Relaxed structures: Fm-3m Au(110) on P21 Te2O5(100)

10 cells of Au(110) on 3 of Te2O5(100), with [001] along [001]; the film is strained by −3.4% and −3.9% in the plane and +6.2% along its normal. The learned potential PET-MAD placed the film on the substrate, for up to three pairs of terminations. DFT then relaxed up to 6 Å on each side of the interface, with the rest of the substrate held and the rest of the film rigid, and the same atoms of each slab alone.

The interface (Au80O120Te48), relaxed in r2SCAN+rVV10:
248
Lattice="0 7.9026 0 -14.0423 0 0 0 0 48" pbc="T T F"
O -11.747 4.751 7.358
O -7.066 4.751 7.358
O -2.385 4.751 7.358
O -13.232 2.86 8.621
O -8.551 2.86 8.621
O -3.87 2.86 8.621
Te -12.197 4.409 9.049
Te -7.516 4.409 9.049
Te -2.836 4.409 9.049
O -11.296 6.081 9.591
O -6.616 6.081 9.591
O -1.935 6.081 9.591
Te -9.422 1.364 9.655
Te -4.742 1.364 9.655
Te -0.061 1.364 9.655
O -12.449 0.471 9.76
O -7.768 0.471 9.76
O -3.087 0.471 9.76
O -11.009 3.404 10.185
O -6.329 3.404 10.185
O -1.648 3.404 10.185
O -13.425 5 10.466
O -8.745 5 10.466
O -4.064 5 10.466
O -10.131 0.094 11.184
O -5.451 0.094 11.184
O -0.77 0.094 11.184
O -13.584 2.379 11.232
O -8.903 2.379 11.232
O -4.222 2.379 11.232
Te -11.758 7.048 11.181
Te -7.077 7.048 11.181
Te -2.396 7.048 11.181
Te -9.872 3.946 11.742
Te -5.192 3.946 11.742
Te -0.511 3.946 11.742
O -10.744 5.524 12.203
O -6.063 5.524 12.203
O -1.383 5.524 12.203
O -10.964 2.778 12.829
O -6.283 2.778 12.829
O -1.602 2.778 12.829
O -13.286 4.254 13.15
O -8.606 4.254 13.15
O -3.925 4.254 13.15
O -13.058 1.481 13.828
O -8.377 1.481 13.828
O -3.696 1.481 13.828
Te -12.207 3.074 14.266
Te -7.526 3.074 14.266
Te -2.845 3.074 14.266
O -11.264 4.661 14.768
O -6.583 4.661 14.768
O -1.902 4.661 14.768
O -12.39 6.994 14.937
O -7.709 6.994 14.937
O -3.029 6.994 14.937
Te -14.033 7.883 14.852
Te -9.352 7.883 14.852
Te -4.672 7.883 14.852
O -10.978 2.071 15.408
O -6.297 2.071 15.408
O -1.616 2.071 15.408
O -13.318 3.552 15.797
O -8.637 3.552 15.797
O -3.957 3.552 15.797
O -10.05 6.532 16.268
O -5.369 6.532 16.268
O -0.688 6.532 16.268
O -13.604 0.962 16.437
O -8.923 0.962 16.437
O -4.242 0.962 16.437
Te -11.693 5.642 16.353
Te -7.012 5.642 16.353
Te -2.331 5.642 16.353
Te -9.866 2.549 16.939
Te -5.185 2.549 16.939
Te -0.505 2.549 16.939
O -10.717 4.142 17.377
O -6.036 4.142 17.377
O -1.356 4.142 17.377
O -10.992 1.407 18.004
O -6.311 1.407 18.004
O -1.63 1.407 18.004
O -13.332 2.811 18.384
O -8.651 2.811 18.384
O -3.97 2.811 18.384
O -13.058 0.075 19.011
O -8.377 0.075 19.011
O -3.696 0.075 19.011
Te -12.207 1.668 19.45
Te -7.526 1.668 19.45
Te -2.845 1.668 19.45
O -11.264 3.255 19.951
O -6.583 3.255 19.951
O -1.902 3.255 19.951
Te -14.033 6.478 20.035
Te -9.352 6.478 20.035
Te -4.672 6.478 20.035
O -12.39 5.588 20.12
O -7.709 5.588 20.12
O -3.029 5.588 20.12
O -10.978 0.666 20.591
O -6.297 0.666 20.591
O -1.616 0.666 20.591
O -13.318 2.146 20.98
O -8.637 2.146 20.98
O -3.957 2.146 20.98
Te -11.693 4.237 21.537
Te -7.012 4.237 21.537
Te -2.331 4.237 21.537
O -10.05 5.126 21.451
O -5.369 5.126 21.451
O -0.688 5.126 21.451
O -13.604 7.459 21.62
O -8.923 7.459 21.62
O -4.242 7.459 21.62
Te -9.866 1.143 22.122
Te -5.185 1.143 22.122
Te -0.505 1.143 22.122
O -10.717 2.736 22.561
O -6.036 2.736 22.561
O -1.356 2.736 22.561
O -1.646 7.885 23.14
O -10.961 0.006 23.24
O -6.279 7.894 23.249
O -13.327 1.387 23.583
O -8.628 1.408 23.557
O -3.973 1.433 23.571
O -3.708 6.59 24.135
O -8.328 6.526 24.199
O -13.053 6.574 24.235
Te -2.84 0.269 24.585
Te -12.188 0.264 24.698
Te -7.561 0.254 24.661
O -3.304 4.029 25.018
O -1.908 1.869 25.12
Te -4.828 5.145 25.099
O -6.568 1.815 25.189
O -11.261 1.88 25.214
O -8.004 3.975 25.162
Te -9.503 5.135 25.235
Te -0.126 5.179 25.235
O -12.618 4.106 25.312
O -1.582 7.216 25.693
O -11.003 7.164 25.87
O -6.34 7.163 25.911
O -8.708 0.738 26.159
O -3.922 0.729 26.176
O -13.36 0.797 26.191
Te -2.566 2.94 26.571
O -5.649 3.953 26.591
Te -11.847 2.873 26.743
Te -7.177 2.882 26.66
O -10.312 3.952 26.742
O -1.013 3.966 26.652
O -4.197 5.97 26.683
O -8.805 5.988 26.786
O -13.698 6.092 26.874
Te -5.115 7.643 27.327
Te -0.615 7.739 27.336
Te -9.767 7.597 27.508
O -5.874 1.541 27.748
O -1.413 1.56 27.719
O -10.622 1.492 27.839
O -2.066 6.962 28.238
O -8.155 7.882 28.622
O -13.434 7.899 28.768
Au -10.634 6.022 29.721
Au -5.037 1.977 29.826
Au -7.801 6.015 29.817
Au -7.873 1.831 29.922
Au -2.227 1.891 29.899
Au -13.396 5.938 29.918
Au -5.02 5.939 29.883
Au -13.454 1.886 30.01
Au -10.663 1.887 30.004
Au -2.202 5.806 29.952
Au -12.036 3.989 31.216
Au -9.24 4.006 31.171
Au -6.506 3.956 31.162
Au -3.632 3.884 31.277
Au -0.77 3.899 31.316
Au -3.634 7.884 31.399
Au -9.245 7.816 31.547
Au -0.833 7.839 31.541
Au -6.409 7.859 31.486
Au -12.028 7.817 31.561
Au -10.64 2.056 32.847
Au -7.836 2.012 32.889
Au -5.048 2.009 32.853
Au -2.228 1.969 32.915
Au -5.026 5.828 32.912
Au -2.241 5.825 32.914
Au -13.441 1.97 32.965
Au -13.457 5.84 32.991
Au -10.63 5.803 32.95
Au -7.825 5.84 32.964
Au -6.422 7.879 34.444
Au -3.637 7.866 34.422
Au -12.043 3.9 34.483
Au -9.233 3.893 34.476
Au -6.423 3.902 34.457
Au -3.632 3.894 34.458
Au -0.828 3.9 34.477
Au -12.03 7.872 34.471
Au -9.239 7.891 34.453
Au -0.831 7.855 34.476
Au -13.452 1.93 36.02
Au -10.644 1.93 36.02
Au -7.835 1.93 36.02
Au -5.027 1.93 36.02
Au -2.218 1.93 36.02
Au -13.452 5.882 36.02
Au -10.644 5.882 36.02
Au -7.835 5.882 36.02
Au -5.027 5.882 36.02
Au -2.218 5.882 36.02
Au -12.045 3.906 37.56
Au -9.237 3.906 37.56
Au -6.428 3.906 37.56
Au -3.62 3.906 37.56
Au -0.811 3.906 37.56
Au -12.045 7.857 37.56
Au -9.237 7.857 37.56
Au -6.428 7.857 37.56
Au -3.62 7.857 37.56
Au -0.811 7.857 37.56
Au -13.449 1.928 39.178
Au -10.641 1.928 39.178
Au -7.832 1.928 39.178
Au -5.024 1.928 39.178
Au -2.215 1.928 39.178
Au -13.449 5.88 39.178
Au -10.641 5.88 39.178
Au -7.832 5.88 39.178
Au -5.024 5.88 39.178
Au -2.215 5.88 39.178
Au -12.042 3.905 40.611
Au -9.234 3.905 40.611
Au -6.425 3.905 40.611
Au -3.617 3.905 40.611
Au -0.808 3.905 40.611
Au -12.042 7.856 40.611
Au -9.234 7.856 40.611
Au -6.425 7.856 40.611
Au -3.617 7.856 40.611
Au -0.808 7.856 40.611

The strained slab of Fm-3m Au(110) alone (Au80), relaxed in r2SCAN+rVV10:
80
Lattice="0 7.9026 0 -14.0423 0 0 0 0 24" pbc="T T F"
Au -13.442 1.946 6.713
Au -10.633 1.946 6.713
Au -7.825 1.946 6.713
Au -5.016 1.946 6.713
Au -2.208 1.946 6.713
Au -13.442 5.897 6.713
Au -10.633 5.897 6.713
Au -7.825 5.897 6.713
Au -5.016 5.897 6.713
Au -2.208 5.897 6.713
Au -12.038 3.921 8.132
Au -9.229 3.921 8.132
Au -6.421 3.921 8.132
Au -3.612 3.921 8.132
Au -0.804 3.921 8.132
Au -12.038 7.872 8.132
Au -9.229 7.872 8.132
Au -6.421 7.872 8.132
Au -3.612 7.872 8.132
Au -0.804 7.872 8.132
Au -13.443 1.946 9.715
Au -10.635 1.946 9.715
Au -7.826 1.946 9.715
Au -5.018 1.946 9.715
Au -2.209 1.946 9.715
Au -13.443 5.897 9.715
Au -10.635 5.897 9.715
Au -7.826 5.897 9.715
Au -5.018 5.897 9.715
Au -2.209 5.897 9.715
Au -12.039 3.921 11.218
Au -9.231 3.921 11.218
Au -6.422 3.921 11.218
Au -3.614 3.921 11.218
Au -0.805 3.921 11.218
Au -12.039 7.873 11.218
Au -9.231 7.873 11.218
Au -6.422 7.873 11.218
Au -3.614 7.873 11.218
Au -0.805 7.873 11.218
Au -13.444 1.946 12.785
Au -10.636 1.946 12.785
Au -7.827 1.946 12.785
Au -5.019 1.946 12.785
Au -2.21 1.946 12.785
Au -13.444 5.897 12.785
Au -10.636 5.897 12.785
Au -7.827 5.897 12.785
Au -5.019 5.897 12.785
Au -2.21 5.897 12.785
Au -12.037 3.921 14.324
Au -9.229 3.921 14.324
Au -6.42 3.921 14.324
Au -3.612 3.921 14.324
Au -0.803 3.921 14.324
Au -12.037 7.872 14.324
Au -9.229 7.872 14.324
Au -6.42 7.872 14.324
Au -3.612 7.872 14.324
Au -0.803 7.872 14.324
Au -13.441 1.944 15.942
Au -10.632 1.944 15.942
Au -7.824 1.944 15.942
Au -5.016 1.944 15.942
Au -2.207 1.944 15.942
Au -13.441 5.895 15.942
Au -10.632 5.895 15.942
Au -7.824 5.895 15.942
Au -5.016 5.895 15.942
Au -2.207 5.895 15.942
Au -12.034 3.92 17.375
Au -9.226 3.92 17.375
Au -6.417 3.92 17.375
Au -3.609 3.92 17.375
Au -0.8 3.92 17.375
Au -12.034 7.871 17.375
Au -9.226 7.871 17.375
Au -6.417 7.871 17.375
Au -3.609 7.871 17.375
Au -0.8 7.871 17.375

The interface (Au80O120Te48), relaxed in r2SCAN+rVV10:
248
Lattice="0 7.9026 0 -14.0423 0 0 0 0 46.08" pbc="T T F"
O -12.338 5.208 6.51
O -7.658 5.208 6.51
O -2.977 5.208 6.51
O -13.115 2.917 7.701
O -8.434 2.917 7.701
O -3.753 2.917 7.701
Te -12.245 4.562 8.168
Te -7.564 4.562 8.168
Te -2.884 4.562 8.168
Te -13.951 1.402 8.722
Te -9.271 1.402 8.722
Te -4.59 1.402 8.722
O -11.213 6.149 8.725
O -6.532 6.149 8.725
O -1.852 6.149 8.725
O -12.262 0.601 8.889
O -7.582 0.601 8.889
O -2.901 0.601 8.889
O -10.952 3.527 9.191
O -6.271 3.527 9.191
O -1.591 3.527 9.191
O -13.393 5.089 9.63
O -8.712 5.089 9.63
O -4.031 5.089 9.63
O -9.945 0.105 10.263
O -5.264 0.105 10.263
O -0.583 0.105 10.263
O -13.556 2.457 10.304
O -8.875 2.457 10.304
O -4.194 2.457 10.304
Te -11.617 7.148 10.307
Te -6.937 7.148 10.307
Te -2.256 7.148 10.307
Te -9.877 3.996 10.822
Te -5.196 3.996 10.822
Te -0.515 3.996 10.822
O -10.739 5.565 11.334
O -6.058 5.565 11.334
O -1.377 5.565 11.334
O -10.989 2.798 11.862
O -6.308 2.798 11.862
O -1.627 2.798 11.862
O -13.309 4.26 12.255
O -8.628 4.26 12.255
O -3.948 4.26 12.255
O -13.058 1.481 12.896
O -8.377 1.481 12.896
O -3.696 1.481 12.896
Te -12.207 3.074 13.335
Te -7.526 3.074 13.335
Te -2.845 3.074 13.335
O -11.264 4.661 13.836
O -6.583 4.661 13.836
O -1.902 4.661 13.836
Te -14.033 7.883 13.92
Te -9.352 7.883 13.92
Te -4.672 7.883 13.92
O -12.39 6.994 14.005
O -7.709 6.994 14.005
O -3.029 6.994 14.005
O -10.978 2.071 14.476
O -6.297 2.071 14.476
O -1.616 2.071 14.476
O -13.318 3.552 14.865
O -8.637 3.552 14.865
O -3.957 3.552 14.865
O -10.05 6.532 15.336
O -5.369 6.532 15.336
O -0.688 6.532 15.336
Te -11.693 5.642 15.421
Te -7.012 5.642 15.421
Te -2.331 5.642 15.421
O -13.604 0.962 15.505
O -8.923 0.962 15.505
O -4.242 0.962 15.505
Te -9.866 2.549 16.007
Te -5.185 2.549 16.007
Te -0.505 2.549 16.007
O -10.717 4.142 16.445
O -6.036 4.142 16.445
O -1.356 4.142 16.445
O -10.992 1.407 17.072
O -6.311 1.407 17.072
O -1.63 1.407 17.072
O -13.332 2.811 17.453
O -8.651 2.811 17.453
O -3.97 2.811 17.453
O -13.058 0.075 18.079
O -8.377 0.075 18.079
O -3.696 0.075 18.079
Te -12.207 1.668 18.518
Te -7.526 1.668 18.518
Te -2.845 1.668 18.518
O -11.264 3.255 19.019
O -6.583 3.255 19.019
O -1.902 3.255 19.019
Te -14.033 6.478 19.103
Te -9.352 6.478 19.103
Te -4.672 6.478 19.103
O -12.39 5.588 19.189
O -7.709 5.588 19.189
O -3.029 5.588 19.189
O -10.978 0.666 19.659
O -6.297 0.666 19.659
O -1.616 0.666 19.659
O -13.318 2.146 20.049
O -8.637 2.146 20.049
O -3.957 2.146 20.049
O -10.05 5.126 20.519
O -5.369 5.126 20.519
O -0.688 5.126 20.519
Te -11.693 4.237 20.605
Te -7.012 4.237 20.605
Te -2.331 4.237 20.605
O -13.604 7.459 20.689
O -8.923 7.459 20.689
O -4.242 7.459 20.689
Te -9.866 1.143 21.19
Te -5.185 1.143 21.19
Te -0.505 1.143 21.19
O -10.717 2.736 21.629
O -6.036 2.736 21.629
O -1.356 2.736 21.629
O -10.969 0.009 22.314
O -6.27 7.879 22.3
O -1.61 7.902 22.299
O -13.318 1.419 22.63
O -8.609 1.418 22.596
O -3.954 1.416 22.622
O -8.363 6.574 23.283
O -3.664 6.579 23.296
O -13.048 6.598 23.384
Te -7.524 0.282 23.71
Te -2.845 0.298 23.734
Te -12.204 0.315 23.754
O -3.32 4.052 24.14
O -11.271 1.933 24.237
O -6.571 1.871 24.233
O -1.914 1.91 24.234
O -8.013 4.056 24.18
Te -4.838 5.164 24.234
O -12.716 4.091 24.315
Te -9.53 5.185 24.275
Te -0.196 5.215 24.373
O -10.953 7.225 24.927
O -6.328 7.162 24.935
O -1.578 7.251 24.93
O -8.688 0.811 25.16
O -3.996 0.772 25.229
O -13.317 0.825 25.271
Te -7.275 2.908 25.694
Te -2.633 2.922 25.701
O -5.656 3.861 25.713
Te -11.919 2.91 25.759
O -10.353 3.958 25.762
O -1.064 3.968 25.791
O -8.883 6.019 25.884
O -4.228 5.968 25.856
O -13.666 6.035 26.035
Te -5.218 7.592 26.489
Te -9.826 7.677 26.476
Te -0.549 7.748 26.549
O -10.821 1.458 26.817
O -1.597 1.522 26.826
O -6.463 1.316 26.869
O -6.351 6.368 27.634
O -11.12 6.724 27.559
O -2.001 6.892 27.561
Au -8.036 0.79 28.528
Au -7.919 5.035 28.556
Au -13.478 5.051 28.632
Au -10.692 4.998 28.682
Au -5.013 4.968 28.657
Au -2.199 5.077 28.652
Au -13.534 0.963 28.892
Au -2.335 1.008 28.954
Au -5.077 1.099 28.961
Au -10.794 1.104 29.052
Au -9.268 3.148 30.079
Au -6.538 3.085 30.142
Au -3.656 3.189 30.134
Au -0.88 3.132 30.16
Au -12.152 3.163 30.235
Au -9.292 6.948 30.318
Au -6.517 6.99 30.344
Au -12.133 6.898 30.392
Au -3.722 6.93 30.375
Au -0.878 6.909 30.412
Au -7.931 1.152 31.714
Au -13.54 1.137 31.793
Au -10.723 1.125 31.819
Au -2.309 1.139 31.788
Au -5.117 1.155 31.81
Au -7.902 4.994 31.823
Au -5.117 4.989 31.845
Au -13.53 4.985 31.909
Au -10.691 5.001 31.881
Au -2.306 4.994 31.9
Au -9.303 7.032 33.335
Au -6.52 7.032 33.322
Au -12.122 3.04 33.38
Au -9.31 3.037 33.36
Au -6.524 3.045 33.356
Au -3.713 3.041 33.376
Au -0.901 3.032 33.376
Au -12.126 7.029 33.358
Au -3.717 7.031 33.353
Au -0.898 7.038 33.359
Au -13.535 1.077 34.919
Au -10.726 1.077 34.919
Au -7.918 1.077 34.919
Au -5.109 1.077 34.919
Au -2.301 1.077 34.919
Au -13.535 5.029 34.919
Au -10.726 5.029 34.919
Au -7.918 5.029 34.919
Au -5.109 5.029 34.919
Au -2.301 5.029 34.919
Au -12.128 3.052 36.458
Au -9.319 3.052 36.458
Au -6.511 3.052 36.458
Au -3.702 3.052 36.458
Au -0.894 3.052 36.458
Au -12.128 7.004 36.458
Au -9.319 7.004 36.458
Au -6.511 7.004 36.458
Au -3.702 7.004 36.458
Au -0.894 7.004 36.458
Au -13.532 1.075 38.077
Au -10.723 1.075 38.077
Au -7.915 1.075 38.077
Au -5.106 1.075 38.077
Au -2.298 1.075 38.077
Au -13.532 5.026 38.077
Au -10.723 5.026 38.077
Au -7.915 5.026 38.077
Au -5.106 5.026 38.077
Au -2.298 5.026 38.077
Au -12.125 3.052 39.51
Au -9.316 3.052 39.51
Au -6.508 3.052 39.51
Au -3.699 3.052 39.51
Au -0.891 3.052 39.51
Au -12.125 7.003 39.51
Au -9.316 7.003 39.51
Au -6.508 7.003 39.51
Au -3.699 7.003 39.51
Au -0.891 7.003 39.51
